Relaxed structures from a DFT study of these cases:
- dicarbonyl(cyclopentadienyl)(ethyl)ruthenium adsorbed on a full inhibitor layer of acetylacetone (enol) (bound by Hacac → C5H7O2* + ½ H2; 2.5 per nm²) on bare Ru(0001)
- the reaction RuCpEt(CO)2 → C9H9O2Ru* + H* (by C-H scission; RuCpEt(CO)2 = dicarbonyl(cyclopentadienyl)(ethyl)ruthenium) at a full inhibitor layer of acetylacetone (enol) (bound by Hacac → C5H7O2* + ½ H2; 2.5 per nm²) on bare Ru(0001)
- the reaction RuCpEt(CO)2 → Ru(C5H5)Et(CO)* + CO* (RuCpEt(CO)2 = dicarbonyl(cyclopentadienyl)(ethyl)ruthenium) at a full inhibitor layer of acetylacetone (enol) (bound by Hacac → C5H7O2* + ½ H2; 2.5 per nm²) on bare Ru(0001)
- the reaction [C5H6O2]H* + RuCpEt(CO)2 → [C5H6O2]Ru(C5H5)(CO)2* + C2H6 (RuCpEt(CO)2 = dicarbonyl(cyclopentadienyl)(ethyl)ruthenium) at a full inhibitor layer of acetylacetone (enol) (bound by Hacac → C5H7O2* + ½ H2; 2.5 per nm²) on bare Ru(0001)
- dicarbonyl(cyclopentadienyl)(ethyl)ruthenium adsorbed on a full inhibitor layer of acetylacetone (enol) (bound by Hacac → C5H7O2* + ½ H2; 2.5 per nm²), less one molecule per cell, on bare Ru(0001)
- the reaction RuCpEt(CO)2 → C9H9O2Ru* + H* (by C-H scission; RuCpEt(CO)2 = dicarbonyl(cyclopentadienyl)(ethyl)ruthenium) at a full inhibitor layer of acetylacetone (enol) (bound by Hacac → C5H7O2* + ½ H2; 2.5 per nm²), less one molecule per cell, on bare Ru(0001)
- the reaction RuCpEt(CO)2 → Ru(C5H5)Et(CO)* + CO* (RuCpEt(CO)2 = dicarbonyl(cyclopentadienyl)(ethyl)ruthenium) at a full inhibitor layer of acetylacetone (enol) (bound by Hacac → C5H7O2* + ½ H2; 2.5 per nm²), less one molecule per cell, on bare Ru(0001)
- the reaction [C5H7O2]* + RuCpEt(CO)2 → [C5H7O2]Ru(C5H5)Et(CO)* + CO (RuCpEt(CO)2 = dicarbonyl(cyclopentadienyl)(ethyl)ruthenium) at a full inhibitor layer of acetylacetone (enol) (bound by Hacac → C5H7O2* + ½ H2; 2.5 per nm²), less one molecule per cell, on bare Ru(0001)

They can include metastable forms and reference structures, such as a clean host or a free molecule. Learned potentials proposed many of the starting structures, and made any amorphous part.

A slab (C24H31O8Ru101), relaxed in r2SCAN+rVV10 with the first 50 atoms held:
164
Lattice="13.485 0 0 -6.7425 11.6784 0 0 0 27.5" pbc="T T F"
Ru 0 1.557 6
Ru 2.697 1.557 6
Ru 5.394 1.557 6
Ru 8.091 1.557 6
Ru 10.788 1.557 6
Ru -1.349 3.893 6
Ru 1.348 3.893 6
Ru 4.045 3.893 6
Ru 6.742 3.893 6
Ru 9.439 3.893 6
Ru -2.697 6.229 6
Ru 0 6.229 6
Ru 2.697 6.229 6
Ru 5.394 6.229 6
Ru 8.091 6.229 6
Ru -4.046 8.564 6
Ru -1.349 8.564 6
Ru 1.348 8.564 6
Ru 4.045 8.564 6
Ru 6.742 8.564 6
Ru -5.394 10.9 6
Ru -2.697 10.9 6
Ru 0 10.9 6
Ru 2.697 10.9 6
Ru 5.394 10.9 6
Ru 1.348 0.779 8.126
Ru 4.045 0.779 8.126
Ru 6.742 0.779 8.126
Ru 9.439 0.779 8.126
Ru 12.136 0.779 8.126
Ru 0 3.114 8.126
Ru 2.697 3.114 8.126
Ru 5.394 3.114 8.126
Ru 8.091 3.114 8.126
Ru 10.788 3.114 8.126
Ru -1.349 5.45 8.126
Ru 1.348 5.45 8.126
Ru 4.045 5.45 8.126
Ru 6.742 5.45 8.126
Ru 9.439 5.45 8.126
Ru -2.697 7.786 8.126
Ru 0 7.786 8.126
Ru 2.697 7.786 8.126
Ru 5.394 7.786 8.126
Ru 8.091 7.786 8.126
Ru -4.046 10.121 8.126
Ru -1.349 10.121 8.126
Ru 1.348 10.121 8.126
Ru 4.045 10.121 8.126
Ru 6.742 10.121 8.126
Ru -1.354 3.896 10.242
Ru 1.359 3.897 10.242
Ru 9.432 3.89 10.249
Ru -2.707 6.225 10.239
Ru 0.007 6.219 10.246
Ru 2.712 6.214 10.238
Ru 5.394 6.225 10.234
Ru 1.346 8.581 10.241
Ru -5.394 10.918 10.245
Ru -2.712 10.903 10.228
Ru 0.012 10.914 10.247
Ru 2.703 10.904 10.227
Ru 5.393 10.905 10.242
Ru 10.791 1.548 10.251
Ru 0.005 1.557 10.261
Ru 2.685 1.552 10.277
Ru 5.378 1.553 10.271
Ru 8.093 1.554 10.252
Ru 4.039 3.894 10.256
Ru 6.737 3.889 10.252
Ru 8.082 6.229 10.255
Ru -4.048 8.558 10.252
Ru -1.35 8.559 10.254
Ru 4.056 8.562 10.259
Ru 6.753 8.566 10.274
Ru 12.14 0.73 12.277
Ru 6.721 0.782 12.305
Ru 5.374 3.098 12.286
Ru 8.074 3.112 12.303
Ru 10.811 3.104 12.268
Ru -0.025 3.153 12.302
Ru 6.736 5.418 12.272
Ru 9.471 5.42 12.313
Ru -1.342 5.453 12.252
Ru 1.318 5.522 12.315
Ru -2.676 7.766 12.299
Ru -0.001 7.761 12.264
Ru 2.703 7.839 12.269
Ru 5.41 7.789 12.313
Ru -4.097 10.084 12.319
Ru -1.307 10.083 12.272
Ru 1.332 10.111 12.322
Ru 4.098 10.137 12.278
Ru 6.72 10.115 12.282
Ru 4.046 0.806 12.431
Ru 9.5 0.794 12.428
Ru 2.711 3.075 12.411
Ru 4.074 5.405 12.435
Ru 8.09 7.809 12.363
Ru 1.335 0.749 12.487
C -2.733 10.825 13.58
H 0.357 0.128 13.846
C 1.491 2.827 14.044
H 11.173 3.255 14.335
O 6.893 0.666 14.408
C 9.443 1.859 14.398
O 0.401 3.275 14.443
C 9.835 5.44 14.446
C 4.8 5.913 14.413
C 0.963 6.229 14.394
C 2.36 6.534 14.406
C -3.832 6.85 14.418
O -2.774 7.642 14.404
O 2.738 7.805 14.376
O -1.978 10.269 14.404
O 8.301 2.688 14.48
H 6.812 5.056 14.523
C 3.418 5.553 14.503
O 5.139 7.291 14.484
C 1.067 10.124 14.504
C 1.207 11.532 14.455
C 9.258 0.457 14.554
H 7.539 1.993 14.55
H 0.334 7.105 14.605
H 4.221 7.74 14.56
Ru 2.807 1.609 14.745
H -2.632 5.179 14.731
C 8.351 7.455 14.668
C 1.129 0.312 14.782
H 7.504 6.799 14.774
H 0.097 9.75 14.808
H 3.155 4.57 14.854
H 9.069 4.839 14.927
H 0.623 5.326 14.889
H 1.915 9.584 14.9
H -5.208 10.997 14.94
C 10.673 2.488 14.962
H 5.505 4.026 15.044
H 3.318 11.539 14.974
H 11.416 1.719 15.138
C 5.843 5.056 15.054
H -3.352 8.892 15.262
H 6.372 9.473 15.396
C 8.29 8.579 15.487
H 5.672 2.286 15.647
H 12.645 0.045 15.666
C 0.07 0.634 15.832
H -0.194 1.688 15.828
O -4.13 9.277 15.787
H 10.432 3.001 15.901
C 4.718 1.983 16.038
H 6.039 5.375 16.087
C 7.033 9.018 16.142
H -1.771 11.462 16.069
C 4.366 0.64 16.302
C 3.647 2.816 16.477
H 3.639 3.892 16.508
H 6.496 8.163 16.549
H 0.435 0.38 16.829
C 3.067 0.63 16.842
H 7.247 9.742 16.924
C 2.612 1.977 16.966
H -4.221 11.418 17.108
H 1.671 2.311 17.373

A slab (C24H31O8Ru101), relaxed in r2SCAN+rVV10 with the first 50 atoms held:
164
Lattice="13.485 0 0 -6.7425 11.6784 0 0 0 27.5" pbc="T T F"
Ru 0 1.557 6
Ru 2.697 1.557 6
Ru 5.394 1.557 6
Ru 8.091 1.557 6
Ru 10.788 1.557 6
Ru -1.349 3.893 6
Ru 1.348 3.893 6
Ru 4.045 3.893 6
Ru 6.742 3.893 6
Ru 9.439 3.893 6
Ru -2.697 6.229 6
Ru 0 6.229 6
Ru 2.697 6.229 6
Ru 5.394 6.229 6
Ru 8.091 6.229 6
Ru -4.046 8.564 6
Ru -1.349 8.564 6
Ru 1.348 8.564 6
Ru 4.045 8.564 6
Ru 6.742 8.564 6
Ru -5.394 10.9 6
Ru -2.697 10.9 6
Ru 0 10.9 6
Ru 2.697 10.9 6
Ru 5.394 10.9 6
Ru 1.348 0.779 8.126
Ru 4.045 0.779 8.126
Ru 6.742 0.779 8.126
Ru 9.439 0.779 8.126
Ru 12.136 0.779 8.126
Ru 0 3.114 8.126
Ru 2.697 3.114 8.126
Ru 5.394 3.114 8.126
Ru 8.091 3.114 8.126
Ru 10.788 3.114 8.126
Ru -1.349 5.45 8.126
Ru 1.348 5.45 8.126
Ru 4.045 5.45 8.126
Ru 6.742 5.45 8.126
Ru 9.439 5.45 8.126
Ru -2.697 7.786 8.126
Ru 0 7.786 8.126
Ru 2.697 7.786 8.126
Ru 5.394 7.786 8.126
Ru 8.091 7.786 8.126
Ru -4.046 10.121 8.126
Ru -1.349 10.121 8.126
Ru 1.348 10.121 8.126
Ru 4.045 10.121 8.126
Ru 6.742 10.121 8.126
Ru 0.005 1.548 10.241
Ru 10.789 1.558 10.242
Ru -1.343 3.901 10.238
Ru 1.363 3.898 10.239
Ru -2.712 6.233 10.242
Ru 2.71 6.221 10.242
Ru 5.398 6.229 10.233
Ru 8.088 6.233 10.249
Ru 1.347 8.574 10.243
Ru -5.399 10.918 10.243
Ru 0.007 10.916 10.243
Ru 2.706 10.907 10.223
Ru 5.388 10.897 10.234
Ru 2.686 1.538 10.257
Ru 5.386 1.545 10.289
Ru 8.1 1.553 10.256
Ru 4.05 3.887 10.261
Ru 6.742 3.886 10.265
Ru 9.437 3.904 10.251
Ru 0.011 6.224 10.255
Ru -4.053 8.555 10.252
Ru -1.346 8.566 10.251
Ru 4.042 8.557 10.257
Ru 6.747 8.564 10.263
Ru -2.711 10.916 10.252
Ru 12.135 0.737 12.285
Ru 6.766 0.781 12.31
Ru 2.716 3.102 12.284
Ru 5.407 3.105 12.292
Ru 8.104 3.115 12.311
Ru 10.825 3.121 12.265
Ru -0.022 3.155 12.266
Ru -1.333 5.438 12.259
Ru 6.749 5.429 12.276
Ru 9.486 5.434 12.338
Ru -2.661 7.78 12.282
Ru -0.005 7.79 12.257
Ru 2.677 7.81 12.284
Ru 5.379 7.792 12.301
Ru -4.076 10.131 12.275
Ru -1.361 10.121 12.274
Ru 1.351 10.104 12.311
Ru 4.081 10.136 12.267
Ru 6.698 10.137 12.282
Ru 9.532 0.808 12.416
Ru 4.076 5.394 12.421
Ru 1.301 5.479 12.358
Ru 8.056 7.823 12.425
Ru 1.341 0.792 12.456
Ru 4.065 0.812 12.523
H -0.175 1.624 13.295
H 1.819 3.449 14.168
C -2.202 11.554 14.208
O 7.038 0.653 14.396
C 9.571 1.859 14.418
H 6.946 5.207 14.363
C 4.857 5.914 14.373
C -3.817 6.926 14.445
O 2.634 7.608 14.382
O -2.767 7.743 14.388
C 8.113 8.891 14.423
O -4.244 9.723 14.403
O -1.696 10.445 14.369
C 1.346 11.52 14.441
C 9.389 0.454 14.547
C 1.67 1.222 14.471
O 8.431 2.692 14.485
H 11.238 3.302 14.499
C 3.527 5.423 14.529
C 9.883 5.519 14.493
C 1.02 5.873 14.532
C 2.376 6.3 14.451
O 5.068 7.305 14.457
H 4.105 7.666 14.539
H -3.446 9.084 14.508
C 1.217 10.104 14.491
H 7.67 2.016 14.596
C 8.347 7.5 14.559
H 6.669 10.497 14.702
C 1.944 2.594 14.842
H -2.585 5.27 14.79
H 0.319 6.671 14.777
H 0.269 9.716 14.842
H 5.726 4.073 14.91
H 3.42 4.436 14.948
C 5.99 5.122 14.924
H 2.084 9.583 14.873
H 3.46 11.537 14.948
H 0.797 4.937 15.031
H 9.123 4.908 14.971
H 7.575 6.912 15.026
C 10.776 2.478 15.064
H 6.095 8.861 15.105
C 6.948 9.523 15.124
H 11.552 1.726 15.201
Ru 3.781 1.301 15.347
C 1.749 0.507 15.706
H -5.065 11.13 15.835
C 5.351 2.106 15.912
H 10.474 2.891 16.033
H 6.226 5.421 15.954
C 2.172 2.711 16.239
H 7.219 9.691 16.175
O 6.256 2.515 16.508
H -2.902 9.707 16.463
H -1.116 11.434 16.621
C 2.065 1.408 16.773
H 2.385 3.615 16.791
C 4.613 0.006 16.934
C -2.873 10.413 17.29
H -3.895 10.586 17.633
H 4.688 0.65 17.813
H 2.181 1.142 17.812
H -2.345 9.916 18.114

A slab (C23H31O7Ru101), relaxed in r2SCAN+rVV10 with the first 50 atoms held:
162
Lattice="13.485 0 0 -6.7425 11.6784 0 0 0 27.5" pbc="T T F"
Ru 0 1.557 6
Ru 2.697 1.557 6
Ru 5.394 1.557 6
Ru 8.091 1.557 6
Ru 10.788 1.557 6
Ru -1.349 3.893 6
Ru 1.348 3.893 6
Ru 4.045 3.893 6
Ru 6.742 3.893 6
Ru 9.439 3.893 6
Ru -2.697 6.229 6
Ru 0 6.229 6
Ru 2.697 6.229 6
Ru 5.394 6.229 6
Ru 8.091 6.229 6
Ru -4.046 8.564 6
Ru -1.349 8.564 6
Ru 1.348 8.564 6
Ru 4.045 8.564 6
Ru 6.742 8.564 6
Ru -5.394 10.9 6
Ru -2.697 10.9 6
Ru 0 10.9 6
Ru 2.697 10.9 6
Ru 5.394 10.9 6
Ru 1.348 0.779 8.126
Ru 4.045 0.779 8.126
Ru 6.742 0.779 8.126
Ru 9.439 0.779 8.126
Ru 12.136 0.779 8.126
Ru 0 3.114 8.126
Ru 2.697 3.114 8.126
Ru 5.394 3.114 8.126
Ru 8.091 3.114 8.126
Ru 10.788 3.114 8.126
Ru -1.349 5.45 8.126
Ru 1.348 5.45 8.126
Ru 4.045 5.45 8.126
Ru 6.742 5.45 8.126
Ru 9.439 5.45 8.126
Ru -2.697 7.786 8.126
Ru 0 7.786 8.126
Ru 2.697 7.786 8.126
Ru 5.394 7.786 8.126
Ru 8.091 7.786 8.126
Ru -4.046 10.121 8.126
Ru -1.349 10.121 8.126
Ru 1.348 10.121 8.126
Ru 4.045 10.121 8.126
Ru 6.742 10.121 8.126
Ru 2.688 1.556 10.247
Ru 10.785 1.553 10.25
Ru -1.344 3.894 10.244
Ru 1.359 3.898 10.246
Ru 4.045 3.892 10.235
Ru -2.709 6.229 10.249
Ru 2.707 6.221 10.246
Ru 5.397 6.227 10.237
Ru -1.353 8.57 10.247
Ru 1.352 8.574 10.247
Ru -5.399 10.901 10.247
Ru 0.012 10.915 10.247
Ru 2.713 10.906 10.226
Ru 8.099 1.547 10.267
Ru 0.004 1.553 10.255
Ru 5.395 1.561 10.253
Ru 6.746 3.892 10.256
Ru 9.439 3.897 10.253
Ru 0.009 6.219 10.258
Ru 8.092 6.242 10.261
Ru -4.055 8.56 10.258
Ru 4.043 8.558 10.274
Ru 6.743 8.566 10.277
Ru -2.706 10.904 10.259
Ru 5.382 10.904 10.256
Ru 1.318 0.806 12.291
Ru 4.023 0.802 12.31
Ru 6.689 0.776 12.311
Ru 12.168 0.771 12.291
Ru 0.012 3.086 12.284
Ru 2.688 3.094 12.268
Ru 5.396 3.108 12.262
Ru 8.093 3.108 12.318
Ru 10.84 3.107 12.273
Ru -1.332 5.433 12.269
Ru 6.75 5.426 12.276
Ru 9.477 5.42 12.347
Ru -2.657 7.776 12.292
Ru -0.014 7.794 12.252
Ru 2.672 7.802 12.305
Ru 5.376 7.776 12.328
Ru -4.038 10.138 12.305
Ru -1.349 10.12 12.257
Ru 1.313 10.102 12.325
Ru 4.075 10.13 12.291
Ru 6.695 10.154 12.3
Ru 4.092 5.372 12.441
Ru 1.303 5.454 12.366
Ru 8.064 7.832 12.432
Ru 9.505 0.809 12.472
H 4.132 0.362 14.256
C 4.819 5.822 14.422
O 2.569 7.529 14.403
O -2.75 7.708 14.391
O 6.787 0.594 14.472
C 9.434 1.708 14.455
O 8.336 2.624 14.513
H 6.896 5.141 14.509
C 3.477 5.335 14.527
C 9.794 5.527 14.511
C 2.324 6.216 14.455
C -3.84 6.947 14.458
O 5.043 7.224 14.524
C 8.216 9.008 14.467
O -4.106 9.793 14.464
C 0.878 10.013 14.471
C 1.097 11.413 14.463
C 9.161 0.309 14.565
H 7.538 2.028 14.6
H 4.341 2.146 14.598
C 0.996 5.725 14.553
H 4.097 7.595 14.593
C 8.359 7.598 14.578
H -3.35 9.112 14.569
H 11.042 3.163 14.661
H -0.129 9.698 14.739
H 6.868 10.692 14.69
H -2.694 5.228 14.829
H 0.24 6.456 14.832
H 1.887 1.444 14.852
H 3.316 4.339 14.93
H 1.656 9.381 14.883
C 4.051 1.178 15.04
H 0.86 4.738 14.982
C 5.936 5.047 15.049
H 9 4.959 14.986
H 7.543 7.055 15.033
H 3.195 11.345 14.969
H 5.695 3.983 15.066
H 11.429 1.533 15.201
C 10.631 2.275 15.159
H 6.197 9.11 15.18
C 7.094 9.722 15.156
C 2.652 1.221 15.615
H 2.391 0.267 16.075
H 6.112 5.4 16.074
H 10.349 2.576 16.177
H 7.418 9.938 16.182
Ru 5.636 0.668 16.345
H 2.574 1.998 16.383
C -1.69 10.627 16.431
H 7.376 3.173 16.727
O -2.069 9.55 16.654
H 4.752 3.414 17.215
C 6.766 2.477 17.282
C 5.389 2.606 17.541
H 8.249 0.889 17.864
C 7.232 1.249 17.864
C 4.954 1.446 18.257
C 6.117 0.628 18.48
H 3.964 1.269 18.645
H -0.613 11.371 19.019
